Relaxed structures: Cmcm CsCuO(100) on C2/c BiVO4(010)

1 cell of CsCuO(100) on 2 of BiVO4(010), with [001] along [001]; the film is strained by +4.0% and +0.2% in the plane and −1.5% along its normal. The learned potential PET-MAD placed the film on the substrate, for up to three pairs of terminations. DFT then relaxed up to 6 Å on each side of the interface, with the rest of the substrate held and the rest of the film rigid, and the same atoms of each slab alone.

The interface (16 Bi, 16 Cs, 16 Cu, 80 O and 16 V atoms), relaxed in r2SCAN+rVV10:
144
Lattice="5.1104 0 0 0.0033 10.2354 0 0 0 60.48" pbc="T T F"
O 2.017 1.145 7.658
O 0.517 3.979 7.663
O 2.018 6.263 7.658
O 0.519 9.097 7.663
V 1.276 0.001 8.6
Bi 3.841 2.563 8.634
V 1.277 5.119 8.6
Bi 3.843 7.68 8.634
O 5.075 0.831 9.506
O 2.606 4.291 9.487
O 5.077 5.949 9.506
O 2.608 9.409 9.487
O 2.585 1.801 10.446
O 5.09 3.321 10.439
O 2.587 6.919 10.446
O 5.092 8.439 10.439
Bi 3.835 -0.001 11.343
V 1.279 2.558 11.341
Bi 3.837 5.117 11.343
V 1.281 7.675 11.341
O 0.594 1.327 12.287
O 1.96 3.794 12.281
O 0.595 6.445 12.287
O 1.961 8.912 12.281
O 3.12 1.288 13.389
O 4.547 3.829 13.389
O 3.122 6.406 13.389
O 4.548 8.947 13.389
Bi 1.278 0 14.306
V 3.834 2.559 14.311
Bi 1.279 5.118 14.306
V 3.835 7.677 14.311
O 0 1.835 15.227
O 2.557 3.282 15.227
O 0.002 6.953 15.227
O 2.558 8.4 15.227
O 2.556 0.724 16.266
O 0.001 4.394 16.266
O 2.557 5.841 16.266
O 0.003 9.512 16.266
V 3.833 0 17.182
Bi 1.278 2.559 17.187
V 3.834 5.118 17.182
Bi 1.28 7.677 17.187
O 4.546 1.271 18.104
O 3.121 3.847 18.104
O 4.548 6.388 18.104
O 3.123 8.965 18.104
O 1.991 1.271 19.171
O 0.566 3.847 19.171
O 1.992 6.388 19.171
O 0.568 8.965 19.171
V 1.278 0 20.093
Bi 3.834 2.559 20.088
V 1.279 5.118 20.093
Bi 3.835 7.677 20.088
O 0.001 0.724 21.009
O 2.556 4.394 21.009
O 0.002 5.841 21.009
O 2.558 9.512 21.009
O 2.555 1.835 22.048
O 0.001 3.282 22.048
O 2.557 6.953 22.048
O 0.003 8.4 22.048
Bi 3.833 0 22.969
V 1.278 2.559 22.964
Bi 3.834 5.118 22.969
V 1.28 7.676 22.964
O 0.565 1.288 23.886
O 1.992 3.83 23.886
O 0.567 6.406 23.886
O 1.993 8.947 23.886
O 3.145 1.291 25.041
O 4.524 3.813 25.01
O 3.142 6.456 24.98
O 4.53 8.913 24.991
Bi 1.263 0.045 25.895
Bi 1.296 5.071 25.873
V 3.822 7.688 25.929
V 3.843 2.561 25.958
O 0.049 6.88 26.809
O 2.491 8.473 26.8
O 0.023 1.826 26.882
O 2.558 3.291 26.872
O 2.566 5.972 27.713
O 0.08 4.319 27.833
O 5.044 9.37 27.752
O 2.444 0.777 27.939
Bi 1.227 7.656 28.492
V 3.872 5.177 28.641
V 3.824 10.223 28.741
Bi 1.264 2.56 28.764
O 4.704 1.131 29.612
O 3.088 4.108 29.636
O 4.592 6.375 29.593
O 3.205 9.107 29.801
Cu 1.412 2.717 32.041
Cs 2.881 5.921 32.049
Cs 0.513 9.669 31.953
O 2.67 1.45 32.109
Cu 3.975 2.692 32.061
O 0.141 3.968 32.122
Cs 3.076 0.779 34.954
Cs 0.466 4.568 34.99
O 3.069 6.515 35.03
Cu 1.791 7.799 35.011
Cu 4.348 7.796 35
O 0.514 9.081 34.968
O 3.048 1.372 37.933
Cu 4.329 2.649 37.934
Cu 1.775 2.657 37.935
O 0.495 3.932 37.936
Cs 3.053 5.838 37.936
Cs 0.499 9.704 37.933
Cs 3.051 0.72 40.895
Cs 0.497 4.586 40.891
O 3.049 6.49 40.891
Cu 1.777 7.775 40.894
Cu 4.331 7.767 40.892
O 0.497 9.05 40.895
O 3.048 1.372 43.849
Cs 0.499 9.704 43.85
Cu 4.329 2.649 43.851
Cu 1.775 2.657 43.852
O 0.495 3.932 43.853
Cs 3.053 5.838 43.853
Cs 3.051 0.72 46.812
Cs 0.497 4.586 46.808
O 3.049 6.49 46.808
Cu 1.777 7.775 46.81
Cu 4.331 7.767 46.809
O 0.497 9.05 46.812
Cs 3.061 5.864 49.727
Cs 0.502 9.687 49.726
O 3.045 1.365 49.867
Cu 1.771 2.659 49.865
Cu 4.325 2.653 49.865
O 0.491 3.945 49.87
O 3.032 6.485 52.597
Cu 1.759 7.782 52.607
Cu 4.313 7.774 52.608
O 0.478 9.068 52.599
Cs 3.054 0.587 52.744
Cs 0.498 4.733 52.747

The strained slab of Cmcm CsCuO(100) alone (16 Cs, 16 Cu and 16 O atoms), relaxed in r2SCAN+rVV10:
48
Lattice="5.1104 0 0 0.0033 10.2354 0 0 0 34.56" pbc="T T F"
Cs 3.232 5.722 6.925
Cs 0.663 9.861 6.925
O 3.211 1.379 7.07
Cu 1.934 2.675 7.067
Cu 4.49 2.673 7.071
O 0.655 3.97 7.071
O 3.2 6.499 9.812
Cu 1.921 7.784 9.806
Cu 4.476 7.787 9.808
O 0.645 9.071 9.805
Cs 3.209 0.764 9.923
Cs 0.669 4.57 9.929
O 3.241 1.377 12.845
Cu 1.969 2.663 12.847
Cu 4.522 2.654 12.846
O 0.689 3.938 12.849
Cs 3.247 5.843 12.849
Cs 0.692 9.709 12.845
Cs 3.245 0.726 15.807
Cs 0.691 4.592 15.803
O 3.243 6.495 15.803
Cu 1.97 7.78 15.806
Cu 4.524 7.772 15.804
O 0.691 9.055 15.807
O 3.241 1.377 18.762
Cu 1.969 2.663 18.764
Cu 4.522 2.654 18.763
O 0.689 3.938 18.765
Cs 3.247 5.843 18.765
Cs 0.692 9.709 18.762
Cs 3.245 0.726 21.724
Cs 0.691 4.592 21.72
O 3.243 6.495 21.72
Cu 1.97 7.78 21.723
Cu 4.524 7.772 21.721
O 0.691 9.055 21.724
Cs 3.254 5.87 24.639
Cs 0.695 9.693 24.638
O 3.239 1.37 24.779
Cu 1.965 2.664 24.777
Cu 4.518 2.658 24.777
O 0.684 3.951 24.782
O 3.226 6.49 27.509
Cu 1.953 7.787 27.519
Cu 4.507 7.779 27.52
O 0.672 9.074 27.511
Cs 3.247 0.593 27.657
Cs 0.692 4.738 27.659

The interface (16 Bi, 16 Cs, 16 Cu, 80 O and 16 V atoms), relaxed in r2SCAN+rVV10:
144
Lattice="5.1104 0 0 0.0033 10.2354 0 0 0 60.48" pbc="T T F"
O 2.406 1.825 7.69
O 0.123 3.327 7.719
O 2.408 6.943 7.69
O 0.125 8.445 7.719
V 1.275 2.559 8.645
V 1.276 7.677 8.645
Bi 3.843 5.098 8.677
Bi 3.845 10.215 8.677
O 0.452 1.229 9.531
O 2.111 3.873 9.543
O 0.453 6.346 9.531
O 2.112 8.99 9.543
O 3.075 1.259 10.488
O 4.592 3.86 10.489
O 3.077 6.377 10.488
O 4.594 8.977 10.489
Bi 1.28 0.001 11.391
V 3.83 2.558 11.387
Bi 1.282 5.119 11.391
V 3.832 7.675 11.387
O 5.068 1.871 12.328
O 2.597 3.245 12.333
O 5.07 6.989 12.328
O 2.599 8.363 12.333
O 2.556 0.724 13.419
O 0.001 4.394 13.419
O 2.557 5.841 13.419
O 0.003 9.512 13.419
V 3.833 0 14.335
Bi 1.278 2.559 14.341
V 3.834 5.118 14.335
Bi 1.28 7.677 14.341
O 4.546 1.271 15.257
O 3.121 3.847 15.257
O 4.548 6.388 15.257
O 3.123 8.965 15.257
O 1.991 1.271 16.325
O 0.566 3.847 16.325
O 1.992 6.388 16.325
O 0.568 8.965 16.325
V 1.278 0 17.247
Bi 3.834 2.559 17.242
V 1.279 5.118 17.247
Bi 3.835 7.677 17.242
O 0.001 0.724 18.163
O 2.556 4.394 18.163
O 0.002 5.841 18.163
O 2.558 9.512 18.163
O 2.555 1.835 19.202
O 0.001 3.282 19.202
O 2.557 6.953 19.202
O 0.003 8.4 19.202
Bi 3.833 0 20.123
V 1.278 2.559 20.118
Bi 3.834 5.118 20.123
V 1.28 7.676 20.118
O 0.565 1.288 21.039
O 1.992 3.83 21.039
O 0.567 6.406 21.039
O 1.993 8.947 21.039
O 3.12 1.288 22.107
O 4.547 3.829 22.107
O 3.122 6.406 22.107
O 4.548 8.947 22.107
Bi 1.278 0 23.024
V 3.834 2.559 23.029
Bi 1.279 5.118 23.024
V 3.835 7.677 23.029
O 0 1.835 23.945
O 2.557 3.282 23.945
O 0.002 6.953 23.945
O 2.558 8.4 23.945
O 5.067 4.437 25.044
O 2.6 5.801 25.043
O 2.576 0.706 25.054
O 5.093 9.531 25.056
Bi 1.275 2.559 25.91
Bi 1.282 7.679 25.912
V 3.832 0.001 25.976
V 3.833 5.118 26.005
O 4.574 1.28 26.91
O 3.057 3.749 26.853
O 4.611 6.488 26.855
O 3.094 8.958 26.908
O 0.38 3.914 27.763
O 2.176 6.318 27.763
O 2.031 1.368 27.944
O 0.527 8.867 27.952
Bi 3.821 2.596 28.622
Bi 3.847 7.632 28.624
V 1.275 5.119 28.696
V 1.273 0.004 28.828
O 2.351 4.244 29.645
O 0.193 6.001 29.637
O 0.108 0.678 29.817
O 2.432 9.583 29.833
Cs 2.311 1.889 31.979
Cs 0.197 8.4 31.982
O 5.095 3.869 32.111
Cu 1.27 5.147 32.088
Cu 3.825 5.144 32.074
O 2.558 6.423 32.102
Cu 1.254 0.032 34.98
Cu 3.809 0.033 34.958
O 2.529 1.316 34.961
Cs 5.04 3.257 34.961
Cs 2.595 7.043 34.959
O 5.092 8.984 34.957
Cs 2.538 1.972 37.916
O 5.09 3.876 37.916
Cu 1.261 5.152 37.917
Cu 3.818 5.161 37.918
O 2.538 6.436 37.919
Cs 5.096 8.341 37.919
Cu 1.259 0.035 40.875
Cu 3.816 0.043 40.877
O 2.536 1.318 40.878
Cs 5.094 3.224 40.878
Cs 2.54 7.09 40.874
O 5.092 8.993 40.874
Cs 2.538 1.972 43.833
O 5.09 3.876 43.832
Cu 1.261 5.152 43.834
Cu 3.818 5.161 43.835
O 2.538 6.436 43.836
Cs 5.096 8.341 43.836
Cu 1.259 0.035 46.792
Cu 3.816 0.043 46.793
O 2.536 1.318 46.795
Cs 5.094 3.224 46.795
Cs 2.54 7.09 46.791
O 5.092 8.993 46.791
Cs 2.541 1.956 49.709
Cs 5.103 8.368 49.71
O 5.088 3.868 49.849
Cu 1.257 5.156 49.848
Cu 3.814 5.162 49.848
O 2.534 6.449 49.852
Cu 1.242 0.042 52.591
Cu 3.798 0.05 52.59
O 2.518 1.336 52.582
O 5.075 8.989 52.58
Cs 5.097 3.091 52.727
Cs 2.541 7.236 52.73
